Relaxed structures from a DFT study of these cases:
- a 2-atom Ag cluster on Mo(110)
- a single Ag adatom on Mo(110)
- a 3-atom Ag cluster on Mo(110)
- a 4-atom Ag cluster on Mo(110)
- a 5-atom Ag cluster on Mo(110)
- a 6-atom Ag cluster on Mo(110)

They can include metastable forms and reference structures, such as a clean host or a free molecule. Learned potentials proposed many of the starting structures, and made any amorphous part.

A slab (Ag4Mo96), relaxed in RPBE with the first 48 atoms held:
100
Lattice="10.9981 -7.7769 0 7.3321 10.3691 0 0 0 25.4533" pbc="T T F"
Mo 7.332 -5.185 2.02
Mo 10.081 -5.185 2.02
Mo 3.667 -2.592 2.02
Mo 6.416 -2.592 2.02
Mo 9.165 -2.592 2.02
Mo 11.915 -2.592 2.02
Mo 0 0 2.02
Mo 2.749 0 2.02
Mo 5.499 0 2.02
Mo 8.248 0 2.02
Mo 10.998 0 2.02
Mo 13.748 0 2.02
Mo 1.833 2.592 2.02
Mo 4.583 2.592 2.02
Mo 7.332 2.592 2.02
Mo 10.081 2.592 2.02
Mo 12.832 2.592 2.02
Mo 15.581 2.592 2.02
Mo 3.667 5.185 2.02
Mo 6.416 5.185 2.02
Mo 9.165 5.185 2.02
Mo 11.915 5.185 2.02
Mo 5.499 7.777 2.02
Mo 8.248 7.777 2.02
Mo 9.165 -6.481 4.265
Mo 5.499 -3.889 4.265
Mo 8.248 -3.889 4.265
Mo 10.998 -3.889 4.265
Mo 1.833 -1.296 4.265
Mo 4.583 -1.296 4.265
Mo 7.332 -1.296 4.265
Mo 10.081 -1.296 4.265
Mo 12.832 -1.296 4.265
Mo 0.916 1.296 4.265
Mo 3.667 1.296 4.265
Mo 6.416 1.296 4.265
Mo 9.165 1.296 4.265
Mo 11.915 1.296 4.265
Mo 14.664 1.296 4.265
Mo 2.749 3.889 4.265
Mo 5.499 3.889 4.265
Mo 8.248 3.889 4.265
Mo 10.998 3.889 4.265
Mo 13.748 3.889 4.265
Mo 4.583 6.48 4.265
Mo 7.332 6.48 4.265
Mo 10.081 6.48 4.265
Mo 6.416 9.073 4.265
Mo 10.081 -5.185 6.524
Mo 12.826 -5.178 6.526
Mo 3.664 -2.592 6.52
Mo 6.414 -2.603 6.511
Mo 9.159 -2.601 6.503
Mo 11.916 -2.594 6.515
Mo 14.656 -2.59 6.526
Mo 0.001 0.001 6.52
Mo 2.753 0.002 6.519
Mo 5.502 -0.003 6.52
Mo 8.241 0.005 6.519
Mo 11.004 0.008 6.503
Mo 13.748 0.001 6.524
Mo 4.586 2.59 6.525
Mo 7.336 2.591 6.52
Mo 10.091 2.598 6.511
Mo 12.84 2.603 6.495
Mo 15.585 2.589 6.515
Mo 6.415 5.181 6.519
Mo 9.164 5.186 6.52
Mo 11.914 5.185 6.513
Mo 14.657 5.173 6.495
Mo 5.498 7.775 6.52
Mo 8.247 7.778 6.519
Mo 10.106 -1.314 8.633
Mo 13.745 3.89 8.639
Mo 9.171 -6.476 8.671
Mo 11.91 -6.472 8.667
Mo 5.507 -3.892 8.662
Mo 8.236 -3.911 8.666
Mo 10.984 -3.889 8.713
Mo 13.729 -3.875 8.668
Mo 1.833 -1.294 8.664
Mo 4.586 -1.293 8.673
Mo 7.304 -1.327 8.687
Mo 12.827 -1.283 8.713
Mo 15.571 -1.295 8.668
Mo 3.683 1.29 8.665
Mo 6.43 1.286 8.716
Mo 9.185 1.333 8.687
Mo 11.932 1.315 8.666
Mo 14.661 1.289 8.671
Mo 5.511 3.875 8.665
Mo 8.246 3.884 8.673
Mo 11.004 3.882 8.662
Mo 7.33 6.48 8.664
Mo 10.076 6.484 8.663
Mo 6.421 9.069 8.663
Ag 9.175 -2.545 11
Ag 10.957 -0.026 11
Ag 7.968 0.198 11.027
Ag 9.416 -0.824 13.227

A slab (Ag4Mo96), relaxed in PBEsol with the first 48 atoms held:
100
Lattice="10.8412 -7.6659 0 7.2275 10.2212 0 0 0 25.0901" pbc="T T F"
Mo 7.227 -5.111 1.991
Mo 9.938 -5.111 1.991
Mo 3.614 -2.555 1.991
Mo 6.324 -2.555 1.991
Mo 9.034 -2.555 1.991
Mo 11.745 -2.555 1.991
Mo 0 0 1.991
Mo 2.71 0 1.991
Mo 5.42 0 1.991
Mo 8.13 0 1.991
Mo 10.841 0 1.991
Mo 13.552 0 1.991
Mo 1.807 2.555 1.991
Mo 4.517 2.555 1.991
Mo 7.227 2.555 1.991
Mo 9.937 2.555 1.991
Mo 12.649 2.555 1.991
Mo 15.359 2.555 1.991
Mo 3.614 5.111 1.991
Mo 6.324 5.111 1.991
Mo 9.035 5.111 1.991
Mo 11.745 5.111 1.991
Mo 5.42 7.666 1.991
Mo 8.13 7.666 1.991
Mo 9.034 -6.388 4.205
Mo 5.42 -3.833 4.205
Mo 8.13 -3.833 4.205
Mo 10.841 -3.833 4.205
Mo 1.807 -1.277 4.205
Mo 4.517 -1.277 4.205
Mo 7.227 -1.278 4.205
Mo 9.938 -1.278 4.205
Mo 12.649 -1.277 4.205
Mo 0.903 1.277 4.205
Mo 3.614 1.277 4.205
Mo 6.324 1.277 4.205
Mo 9.034 1.277 4.205
Mo 11.745 1.277 4.205
Mo 14.455 1.277 4.205
Mo 2.71 3.833 4.205
Mo 5.42 3.833 4.205
Mo 8.13 3.833 4.205
Mo 10.841 3.833 4.205
Mo 13.552 3.833 4.205
Mo 4.517 6.388 4.205
Mo 7.227 6.388 4.205
Mo 9.938 6.388 4.205
Mo 6.324 8.944 4.205
Mo 9.938 -5.111 6.428
Mo 12.644 -5.104 6.429
Mo 3.612 -2.554 6.423
Mo 6.321 -2.567 6.413
Mo 9.027 -2.566 6.403
Mo 11.747 -2.557 6.419
Mo 14.447 -2.553 6.429
Mo 0.002 0.001 6.422
Mo 2.714 0.003 6.422
Mo 5.423 -0.002 6.425
Mo 8.124 0.005 6.422
Mo 10.849 0.011 6.403
Mo 13.553 0 6.428
Mo 4.519 2.554 6.428
Mo 7.231 2.554 6.424
Mo 9.947 2.562 6.413
Mo 12.657 2.566 6.398
Mo 15.363 2.552 6.419
Mo 6.323 5.106 6.422
Mo 9.033 5.112 6.423
Mo 11.744 5.111 6.417
Mo 14.448 5.099 6.398
Mo 5.42 7.664 6.422
Mo 8.13 7.667 6.421
Mo 9.041 -6.385 8.549
Mo 11.74 -6.379 8.544
Mo 8.117 -3.861 8.544
Mo 5.427 -3.837 8.54
Mo 13.531 -3.819 8.545
Mo 1.807 -1.276 8.54
Mo 9.961 -1.294 8.491
Mo 15.349 -1.277 8.545
Mo 3.631 1.272 8.542
Mo 11.766 1.3 8.544
Mo 14.455 1.271 8.548
Mo 5.432 3.819 8.542
Mo 10.847 3.829 8.54
Mo 13.55 3.834 8.517
Mo 7.226 6.388 8.54
Mo 9.932 6.392 8.54
Mo 6.33 8.939 8.539
Mo 10.826 -3.833 8.594
Mo 4.519 -1.275 8.552
Mo 7.196 -1.315 8.56
Mo 12.643 -1.263 8.594
Mo 6.34 1.267 8.596
Mo 9.059 1.32 8.56
Mo 8.128 3.83 8.552
Ag 9.043 -2.48 10.772
Ag 10.773 -0.034 10.772
Ag 7.882 0.176 10.798
Ag 9.281 -0.813 12.897

A slab (Ag5Mo96), relaxed in r2SCAN+rVV10 with the first 48 atoms held:
101
Lattice="10.8887 -7.6995 0 7.2591 10.266 0 0 0 25.2" pbc="T T F"
Mo 7.259 -5.133 2
Mo 9.981 -5.133 2
Mo 3.63 -2.566 2
Mo 6.352 -2.566 2
Mo 9.074 -2.566 2
Mo 11.796 -2.566 2
Mo 0 0 2
Mo 2.722 0 2
Mo 5.444 0 2
Mo 8.166 0 2
Mo 10.889 0 2
Mo 13.611 0 2
Mo 1.815 2.566 2
Mo 4.537 2.566 2
Mo 7.259 2.566 2
Mo 9.981 2.566 2
Mo 12.704 2.566 2
Mo 15.426 2.566 2
Mo 3.63 5.133 2
Mo 6.352 5.133 2
Mo 9.074 5.133 2
Mo 11.796 5.133 2
Mo 5.444 7.7 2
Mo 8.166 7.7 2
Mo 9.074 -6.416 4.223
Mo 5.444 -3.85 4.223
Mo 8.166 -3.85 4.223
Mo 10.889 -3.85 4.223
Mo 1.815 -1.283 4.223
Mo 4.537 -1.283 4.223
Mo 7.259 -1.283 4.223
Mo 9.981 -1.283 4.223
Mo 12.704 -1.283 4.223
Mo 0.907 1.283 4.223
Mo 3.63 1.283 4.223
Mo 6.352 1.283 4.223
Mo 9.074 1.283 4.223
Mo 11.796 1.283 4.223
Mo 14.518 1.283 4.223
Mo 2.722 3.85 4.223
Mo 5.444 3.85 4.223
Mo 8.166 3.85 4.223
Mo 10.889 3.85 4.223
Mo 13.611 3.85 4.223
Mo 4.537 6.416 4.223
Mo 7.259 6.416 4.223
Mo 9.981 6.416 4.223
Mo 6.352 8.983 4.223
Mo 9.988 -5.123 6.437
Mo 11.798 -2.56 6.444
Mo 13.6 -0.005 6.437
Mo 1.818 2.573 6.447
Mo 4.545 2.572 6.445
Mo 15.418 2.559 6.44
Mo 3.635 5.14 6.44
Mo 5.441 7.694 6.449
Mo 8.158 7.697 6.448
Mo 7.258 10.255 6.44
Mo 7.255 -5.129 6.451
Mo 6.353 -2.57 6.462
Mo 9.076 -2.569 6.462
Mo 2.725 -0.002 6.453
Mo 5.445 0.001 6.452
Mo 8.162 -0.004 6.455
Mo 10.883 0.001 6.453
Mo 7.263 2.566 6.452
Mo 9.983 2.568 6.452
Mo 12.695 2.569 6.454
Mo 6.355 5.134 6.454
Mo 9.076 5.132 6.455
Mo 11.803 5.135 6.457
Mo 10.887 7.698 6.457
Mo 11.795 -6.412 8.579
Mo 5.455 -3.851 8.598
Mo 8.178 -3.852 8.627
Mo 10.916 -3.81 8.625
Mo 4.537 -1.281 8.615
Mo 7.252 -1.289 8.597
Mo 9.979 -1.288 8.597
Mo 12.697 -1.282 8.576
Mo 15.424 -1.281 8.578
Mo 3.664 1.319 8.612
Mo 6.351 1.278 8.595
Mo 9.067 1.283 8.588
Mo 11.784 1.286 8.592
Mo 14.478 1.258 8.573
Mo 8.172 3.846 8.586
Mo 13.602 3.844 8.625
Mo 2.747 3.886 8.58
Mo 5.458 3.851 8.586
Mo 10.896 3.855 8.594
Mo 16.31 3.854 8.561
Mo 7.261 6.417 8.592
Mo 9.981 6.423 8.592
Mo 6.328 8.944 8.617
Mo 9.051 8.956 8.625
Ag 15.512 2.579 10.826
Ag 9.84 -5.152 10.863
Ag 3.031 -0.185 10.858
Ag 0.205 -0.052 10.911
Ag 1.839 2.461 10.858

A slab (Ag5Mo96), relaxed in r2SCAN+rVV10 with the first 48 atoms held:
101
Lattice="10.8887 -7.6995 0 7.2591 10.266 0 0 0 25.2" pbc="T T F"
Mo 7.259 -5.133 2
Mo 9.981 -5.133 2
Mo 3.63 -2.566 2
Mo 6.352 -2.566 2
Mo 9.074 -2.566 2
Mo 11.796 -2.566 2
Mo 0 0 2
Mo 2.722 0 2
Mo 5.444 0 2
Mo 8.166 0 2
Mo 10.889 0 2
Mo 13.611 0 2
Mo 1.815 2.566 2
Mo 4.537 2.566 2
Mo 7.259 2.566 2
Mo 9.981 2.566 2
Mo 12.704 2.566 2
Mo 15.426 2.566 2
Mo 3.63 5.133 2
Mo 6.352 5.133 2
Mo 9.074 5.133 2
Mo 11.796 5.133 2
Mo 5.444 7.7 2
Mo 8.166 7.7 2
Mo 9.074 -6.416 4.223
Mo 5.444 -3.85 4.223
Mo 8.166 -3.85 4.223
Mo 10.889 -3.85 4.223
Mo 1.815 -1.283 4.223
Mo 4.537 -1.283 4.223
Mo 7.259 -1.283 4.223
Mo 9.981 -1.283 4.223
Mo 12.704 -1.283 4.223
Mo 0.907 1.283 4.223
Mo 3.63 1.283 4.223
Mo 6.352 1.283 4.223
Mo 9.074 1.283 4.223
Mo 11.796 1.283 4.223
Mo 14.518 1.283 4.223
Mo 2.722 3.85 4.223
Mo 5.444 3.85 4.223
Mo 8.166 3.85 4.223
Mo 10.889 3.85 4.223
Mo 13.611 3.85 4.223
Mo 4.537 6.416 4.223
Mo 7.259 6.416 4.223
Mo 9.981 6.416 4.223
Mo 6.352 8.983 4.223
Mo 9.972 -5.136 6.445
Mo 9.07 -2.563 6.445
Mo 11.796 -2.556 6.445
Mo 13.613 0.005 6.449
Mo 1.819 2.564 6.415
Mo 15.421 2.563 6.449
Mo 3.637 5.14 6.445
Mo 5.447 7.697 6.426
Mo 7.255 10.256 6.444
Mo 3.627 -2.562 6.458
Mo 6.353 -2.566 6.456
Mo 2.726 -0.005 6.451
Mo 5.441 0.003 6.461
Mo 8.167 -0.002 6.456
Mo 10.89 0.002 6.457
Mo 4.542 2.564 6.451
Mo 7.254 2.567 6.458
Mo 9.98 2.564 6.455
Mo 12.702 2.567 6.457
Mo 6.357 5.129 6.455
Mo 9.074 5.133 6.453
Mo 11.798 5.135 6.455
Mo 14.517 5.131 6.457
Mo 8.172 7.696 6.455
Mo 5.45 -3.85 8.592
Mo 8.153 -3.845 8.621
Mo 10.879 -3.843 8.569
Mo 4.525 -1.275 8.594
Mo 7.274 -1.294 8.592
Mo 9.973 -1.272 8.621
Mo 12.718 -1.247 8.617
Mo 0.932 1.266 8.559
Mo 3.63 1.283 8.629
Mo 6.34 1.292 8.594
Mo 9.076 1.278 8.592
Mo 11.794 1.284 8.6
Mo 14.522 1.281 8.585
Mo 2.747 3.832 8.559
Mo 5.448 3.849 8.629
Mo 16.304 3.824 8.617
Mo 8.168 3.85 8.591
Mo 10.887 3.851 8.588
Mo 13.609 3.852 8.6
Mo 4.565 6.44 8.575
Mo 7.268 6.41 8.599
Mo 9.98 6.415 8.591
Mo 6.339 8.948 8.575
Mo 9.076 8.979 8.628
Ag 10.841 -7.539 10.824
Ag 14.351 -2.575 10.824
Ag 12.675 -5.113 10.871
Ag 9.793 -4.876 10.879
Ag 11.491 -2.474 10.879

A slab (Ag5Mo96), relaxed in r2SCAN+rVV10 with the first 48 atoms held:
101
Lattice="10.8887 -7.6995 0 7.2591 10.266 0 0 0 25.2" pbc="T T F"
Mo 7.259 -5.133 2
Mo 9.981 -5.133 2
Mo 3.63 -2.566 2
Mo 6.352 -2.566 2
Mo 9.074 -2.566 2
Mo 11.796 -2.566 2
Mo 0 0 2
Mo 2.722 0 2
Mo 5.444 0 2
Mo 8.166 0 2
Mo 10.889 0 2
Mo 13.611 0 2
Mo 1.815 2.566 2
Mo 4.537 2.566 2
Mo 7.259 2.566 2
Mo 9.981 2.566 2
Mo 12.704 2.566 2
Mo 15.426 2.566 2
Mo 3.63 5.133 2
Mo 6.352 5.133 2
Mo 9.074 5.133 2
Mo 11.796 5.133 2
Mo 5.444 7.7 2
Mo 8.166 7.7 2
Mo 9.074 -6.416 4.223
Mo 5.444 -3.85 4.223
Mo 8.166 -3.85 4.223
Mo 10.889 -3.85 4.223
Mo 1.815 -1.283 4.223
Mo 4.537 -1.283 4.223
Mo 7.259 -1.283 4.223
Mo 9.981 -1.283 4.223
Mo 12.704 -1.283 4.223
Mo 0.907 1.283 4.223
Mo 3.63 1.283 4.223
Mo 6.352 1.283 4.223
Mo 9.074 1.283 4.223
Mo 11.796 1.283 4.223
Mo 14.518 1.283 4.223
Mo 2.722 3.85 4.223
Mo 5.444 3.85 4.223
Mo 8.166 3.85 4.223
Mo 10.889 3.85 4.223
Mo 13.611 3.85 4.223
Mo 4.537 6.416 4.223
Mo 7.259 6.416 4.223
Mo 9.981 6.416 4.223
Mo 6.352 8.983 4.223
Mo 9.976 -5.129 6.446
Mo 11.788 -2.574 6.439
Mo 0.008 0.012 6.419
Mo 2.728 -0.004 6.446
Mo 1.806 2.555 6.42
Mo 4.533 2.557 6.44
Mo 15.43 2.577 6.439
Mo 3.629 5.132 6.449
Mo 5.445 7.7 6.449
Mo 8.174 7.707 6.439
Mo 7.256 -5.131 6.452
Mo 3.633 -2.569 6.453
Mo 6.352 -2.567 6.452
Mo 9.071 -2.564 6.452
Mo 5.448 -0.002 6.453
Mo 8.171 0.006 6.454
Mo 10.892 -0.001 6.461
Mo 13.609 0.002 6.456
Mo 7.257 2.57 6.462
Mo 9.981 2.567 6.473
Mo 12.705 2.563 6.462
Mo 6.354 5.131 6.457
Mo 9.07 5.133 6.462
Mo 11.792 5.127 6.454
Mo 0.907 1.284 8.549
Mo 8.159 -3.845 8.585
Mo 10.888 -3.847 8.586
Mo 1.816 -1.285 8.585
Mo 4.545 -1.289 8.585
Mo 7.262 -1.281 8.585
Mo 9.985 -1.279 8.595
Mo 12.669 -1.32 8.618
Mo 3.632 1.283 8.585
Mo 6.354 1.288 8.595
Mo 9.079 1.291 8.593
Mo 11.834 1.257 8.648
Mo 14.541 1.328 8.618
Mo 2.689 3.803 8.554
Mo 5.421 3.805 8.62
Mo 10.883 3.842 8.594
Mo 13.608 3.844 8.595
Mo 16.33 3.85 8.586
Mo 8.127 3.877 8.649
Mo 4.537 6.416 8.593
Mo 9.978 6.413 8.595
Mo 12.702 6.413 8.585
Mo 7.294 6.453 8.62
Mo 6.385 9.03 8.554
Ag 14.41 -2.692 10.826
Ag 16.416 0.144 10.826
Ag 13.574 0.026 10.913
Ag 6.365 5.124 10.912
Ag 15.414 -1.275 12.862

A slab (Ag5Mo96), relaxed in r2SCAN+rVV10 with the first 48 atoms held:
101
Lattice="10.8887 -7.6995 0 7.2591 10.266 0 0 0 25.2" pbc="T T F"
Mo 7.259 -5.133 2
Mo 9.981 -5.133 2
Mo 3.63 -2.566 2
Mo 6.352 -2.566 2
Mo 9.074 -2.566 2
Mo 11.796 -2.566 2
Mo 0 0 2
Mo 2.722 0 2
Mo 5.444 0 2
Mo 8.166 0 2
Mo 10.889 0 2
Mo 13.611 0 2
Mo 1.815 2.566 2
Mo 4.537 2.566 2
Mo 7.259 2.566 2
Mo 9.981 2.566 2
Mo 12.704 2.566 2
Mo 15.426 2.566 2
Mo 3.63 5.133 2
Mo 6.352 5.133 2
Mo 9.074 5.133 2
Mo 11.796 5.133 2
Mo 5.444 7.7 2
Mo 8.166 7.7 2
Mo 9.074 -6.416 4.223
Mo 5.444 -3.85 4.223
Mo 8.166 -3.85 4.223
Mo 10.889 -3.85 4.223
Mo 1.815 -1.283 4.223
Mo 4.537 -1.283 4.223
Mo 7.259 -1.283 4.223
Mo 9.981 -1.283 4.223
Mo 12.704 -1.283 4.223
Mo 0.907 1.283 4.223
Mo 3.63 1.283 4.223
Mo 6.352 1.283 4.223
Mo 9.074 1.283 4.223
Mo 11.796 1.283 4.223
Mo 14.518 1.283 4.223
Mo 2.722 3.85 4.223
Mo 5.444 3.85 4.223
Mo 8.166 3.85 4.223
Mo 10.889 3.85 4.223
Mo 13.611 3.85 4.223
Mo 4.537 6.416 4.223
Mo 7.259 6.416 4.223
Mo 9.981 6.416 4.223
Mo 6.352 8.983 4.223
Mo 9.978 -5.129 6.448
Mo 14.523 -2.557 6.435
Mo 2.733 0.005 6.435
Mo 1.825 2.574 6.44
Mo 4.541 2.575 6.441
Mo 18.135 2.561 6.433
Mo 6.345 5.122 6.433
Mo 5.442 7.69 6.447
Mo 8.16 7.693 6.442
Mo 10.892 7.695 6.446
Mo 7.262 -5.134 6.458
Mo 6.349 -2.566 6.458
Mo 9.079 -2.573 6.457
Mo 11.795 -2.563 6.458
Mo 5.442 0.004 6.458
Mo 8.166 -0.002 6.454
Mo 10.888 -0.001 6.454
Mo 13.61 0.002 6.455
Mo 7.26 2.564 6.453
Mo 9.982 2.567 6.454
Mo 12.705 2.569 6.454
Mo 15.426 2.564 6.457
Mo 9.073 5.131 6.462
Mo 11.791 5.138 6.459
Mo 11.788 -6.387 8.542
Mo 9.086 8.959 8.539
Mo 8.184 -3.865 8.589
Mo 5.427 -3.834 8.588
Mo 10.893 -3.847 8.629
Mo 13.62 -3.832 8.591
Mo 4.54 -1.274 8.624
Mo 7.248 -1.281 8.589
Mo 9.983 -1.287 8.592
Mo 12.7 -1.279 8.592
Mo 3.65 1.311 8.628
Mo 6.349 1.277 8.595
Mo 9.078 1.278 8.586
Mo 11.792 1.287 8.586
Mo 14.519 1.287 8.595
Mo 8.17 3.848 8.593
Mo 13.625 3.846 8.589
Mo 16.336 3.842 8.63
Mo 5.437 3.852 8.572
Mo 10.887 3.856 8.59
Mo 4.546 6.415 8.579
Mo 7.247 6.396 8.599
Mo 9.971 6.417 8.633
Mo 6.327 8.946 8.61
Ag 10.716 -7.439 10.849
Ag 2.916 -0.278 10.861
Ag 1.89 2.371 10.869
Ag 8.133 7.842 10.876
Ag 1.264 -0.595 12.96

A slab (Ag5Mo96), relaxed in RPBE with the first 48 atoms held:
101
Lattice="10.9981 -7.7769 0 7.3321 10.3691 0 0 0 25.4533" pbc="T T F"
Mo 7.332 -5.185 2.02
Mo 10.081 -5.185 2.02
Mo 3.667 -2.592 2.02
Mo 6.416 -2.592 2.02
Mo 9.165 -2.592 2.02
Mo 11.915 -2.592 2.02
Mo 0 0 2.02
Mo 2.749 0 2.02
Mo 5.499 0 2.02
Mo 8.248 0 2.02
Mo 10.998 0 2.02
Mo 13.748 0 2.02
Mo 1.833 2.592 2.02
Mo 4.583 2.592 2.02
Mo 7.332 2.592 2.02
Mo 10.081 2.592 2.02
Mo 12.832 2.592 2.02
Mo 15.581 2.592 2.02
Mo 3.667 5.185 2.02
Mo 6.416 5.185 2.02
Mo 9.165 5.185 2.02
Mo 11.915 5.185 2.02
Mo 5.499 7.777 2.02
Mo 8.248 7.777 2.02
Mo 9.165 -6.481 4.265
Mo 5.499 -3.889 4.265
Mo 8.248 -3.889 4.265
Mo 10.998 -3.889 4.265
Mo 1.833 -1.296 4.265
Mo 4.583 -1.296 4.265
Mo 7.332 -1.296 4.265
Mo 10.081 -1.296 4.265
Mo 12.832 -1.296 4.265
Mo 0.916 1.296 4.265
Mo 3.667 1.296 4.265
Mo 6.416 1.296 4.265
Mo 9.165 1.296 4.265
Mo 11.915 1.296 4.265
Mo 14.664 1.296 4.265
Mo 2.749 3.889 4.265
Mo 5.499 3.889 4.265
Mo 8.248 3.889 4.265
Mo 10.998 3.889 4.265
Mo 13.748 3.889 4.265
Mo 4.583 6.48 4.265
Mo 7.332 6.48 4.265
Mo 10.081 6.48 4.265
Mo 6.416 9.073 4.265
Mo 7.331 -5.184 6.519
Mo 10.09 -5.178 6.508
Mo 6.417 -2.596 6.524
Mo 9.169 -2.596 6.525
Mo 11.917 -2.586 6.507
Mo 2.75 -0.001 6.523
Mo 5.498 0.002 6.518
Mo 8.245 -0.005 6.519
Mo 10.992 0 6.517
Mo 13.737 -0.007 6.499
Mo 1.838 2.599 6.511
Mo 4.59 2.598 6.512
Mo 7.335 2.592 6.517
Mo 10.083 2.594 6.518
Mo 12.824 2.595 6.519
Mo 15.574 2.585 6.508
Mo 3.672 5.192 6.502
Mo 6.42 5.186 6.519
Mo 9.167 5.186 6.52
Mo 11.922 5.187 6.521
Mo 5.495 7.771 6.511
Mo 8.239 7.777 6.516
Mo 10.994 7.777 6.522
Mo 7.329 10.36 6.509
Mo 14.631 1.271 8.648
Mo 11.916 -6.471 8.668
Mo 5.508 -3.891 8.676
Mo 8.254 -3.888 8.7
Mo 11.023 -3.857 8.7
Mo 4.587 -1.297 8.69
Mo 7.334 -1.3 8.672
Mo 10.08 -1.304 8.673
Mo 12.826 -1.296 8.651
Mo 3.692 1.322 8.702
Mo 6.416 1.292 8.669
Mo 9.161 1.296 8.665
Mo 11.907 1.297 8.668
Mo 2.77 3.92 8.652
Mo 5.51 3.89 8.662
Mo 8.252 3.888 8.664
Mo 11 3.888 8.671
Mo 13.736 3.886 8.698
Mo 16.48 3.885 8.669
Mo 4.582 6.482 8.653
Mo 7.334 6.482 8.669
Mo 10.08 6.488 8.667
Mo 6.393 9.042 8.691
Mo 9.144 9.06 8.715
Ag 9.857 -5.105 11.013
Ag 3.131 -0.249 11.028
Ag 1.885 2.513 11.004
Ag 15.559 2.629 10.986
Ag 0.19 -0.071 11.05

A slab (Ag5Mo96), relaxed in PBEsol with the first 48 atoms held:
101
Lattice="10.8412 -7.6659 0 7.2275 10.2212 0 0 0 25.0901" pbc="T T F"
Mo 7.227 -5.111 1.991
Mo 9.938 -5.111 1.991
Mo 3.614 -2.555 1.991
Mo 6.324 -2.555 1.991
Mo 9.034 -2.555 1.991
Mo 11.745 -2.555 1.991
Mo 0 0 1.991
Mo 2.71 0 1.991
Mo 5.42 0 1.991
Mo 8.13 0 1.991
Mo 10.841 0 1.991
Mo 13.552 0 1.991
Mo 1.807 2.555 1.991
Mo 4.517 2.555 1.991
Mo 7.227 2.555 1.991
Mo 9.937 2.555 1.991
Mo 12.649 2.555 1.991
Mo 15.359 2.555 1.991
Mo 3.614 5.111 1.991
Mo 6.324 5.111 1.991
Mo 9.035 5.111 1.991
Mo 11.745 5.111 1.991
Mo 5.42 7.666 1.991
Mo 8.13 7.666 1.991
Mo 9.034 -6.388 4.205
Mo 5.42 -3.833 4.205
Mo 8.13 -3.833 4.205
Mo 10.841 -3.833 4.205
Mo 1.807 -1.277 4.205
Mo 4.517 -1.277 4.205
Mo 7.227 -1.278 4.205
Mo 9.938 -1.278 4.205
Mo 12.649 -1.277 4.205
Mo 0.903 1.277 4.205
Mo 3.614 1.277 4.205
Mo 6.324 1.277 4.205
Mo 9.034 1.277 4.205
Mo 11.745 1.277 4.205
Mo 14.455 1.277 4.205
Mo 2.71 3.833 4.205
Mo 5.42 3.833 4.205
Mo 8.13 3.833 4.205
Mo 10.841 3.833 4.205
Mo 13.552 3.833 4.205
Mo 4.517 6.388 4.205
Mo 7.227 6.388 4.205
Mo 9.938 6.388 4.205
Mo 6.324 8.944 4.205
Mo 7.224 -5.107 6.421
Mo 9.946 -5.1 6.406
Mo 6.325 -2.558 6.431
Mo 9.036 -2.559 6.431
Mo 11.747 -2.549 6.412
Mo 2.712 -0.002 6.425
Mo 5.42 0.001 6.421
Mo 8.126 -0.005 6.423
Mo 10.835 0.001 6.421
Mo 13.541 -0.006 6.404
Mo 15.35 2.547 6.408
Mo 1.812 2.563 6.415
Mo 4.524 2.561 6.413
Mo 7.231 2.555 6.42
Mo 9.939 2.557 6.42
Mo 12.641 2.559 6.423
Mo 3.619 5.118 6.407
Mo 6.328 5.112 6.422
Mo 9.037 5.111 6.423
Mo 11.753 5.113 6.426
Mo 5.417 7.661 6.417
Mo 8.123 7.664 6.418
Mo 10.84 7.665 6.425
Mo 7.225 10.209 6.407
Mo 11.744 -6.384 8.527
Mo 13.577 -3.794 8.538
Mo 12.643 -1.275 8.531
Mo 15.357 -1.277 8.534
Mo 6.324 1.274 8.55
Mo 9.028 1.278 8.541
Mo 11.733 1.28 8.546
Mo 14.414 1.25 8.53
Mo 5.434 3.836 8.54
Mo 8.137 3.831 8.54
Mo 10.847 3.836 8.547
Mo 16.239 3.836 8.514
Mo 7.229 6.388 8.548
Mo 9.937 6.394 8.547
Mo 5.432 -3.836 8.554
Mo 8.144 -3.835 8.587
Mo 10.87 -3.792 8.583
Mo 4.516 -1.275 8.573
Mo 7.222 -1.282 8.552
Mo 9.935 -1.282 8.552
Mo 3.649 1.316 8.571
Mo 13.543 3.826 8.583
Mo 6.298 8.904 8.574
Mo 9.009 8.915 8.585
Ag 9.8 -5.137 10.793
Ag 3.02 -0.183 10.791
Ag 0.21 -0.05 10.841
Ag 1.83 2.444 10.786
Ag 15.453 2.567 10.755
